Relaxed crystal structures

BaPdIn (Pbcm), relaxed in r2SCAN:
{"group": "Pbcm", "cell": {"a": 6.284, "b": 8.246, "c": 6.458}, "sites": [["Ba", "4d", 0.1414, 0.0866, 0.25], ["Pd", "4d", 0.368, 0.4718, 0.25], ["In", "4c", 0.5995, 0.25, 0]]}

SrPdAl (Pbcm), relaxed in r2SCAN:
{"group": "Pbcm", "cell": {"a": 6.09, "b": 7.95, "c": 5.726}, "sites": [["Sr", "4d", 0.1379, 0.0944, 0.25], ["Pd", "4d", 0.3792, 0.4791, 0.25], ["Al", "4c", 0.5913, 0.25, 0]]}

BaPdAl (Pbcm), relaxed in r2SCAN:
{"group": "Pbcm", "cell": {"a": 6.578, "b": 8.02, "c": 5.713}, "sites": [["Ba", "4d", 0.1426, 0.0854, 0.25], ["Pd", "4d", 0.3882, 0.4803, 0.25], ["Al", "4c", 0.5799, 0.25, 0]]}

BaPdTl (Pbcm), relaxed in r2SCAN:
{"group": "Pbcm", "cell": {"a": 6.144, "b": 8.299, "c": 6.757}, "sites": [["Ba", "4d", 0.1494, 0.0884, 0.25], ["Pd", "4d", 0.3596, 0.4658, 0.25], ["Tl", "4c", 0.6155, 0.25, 0]]}
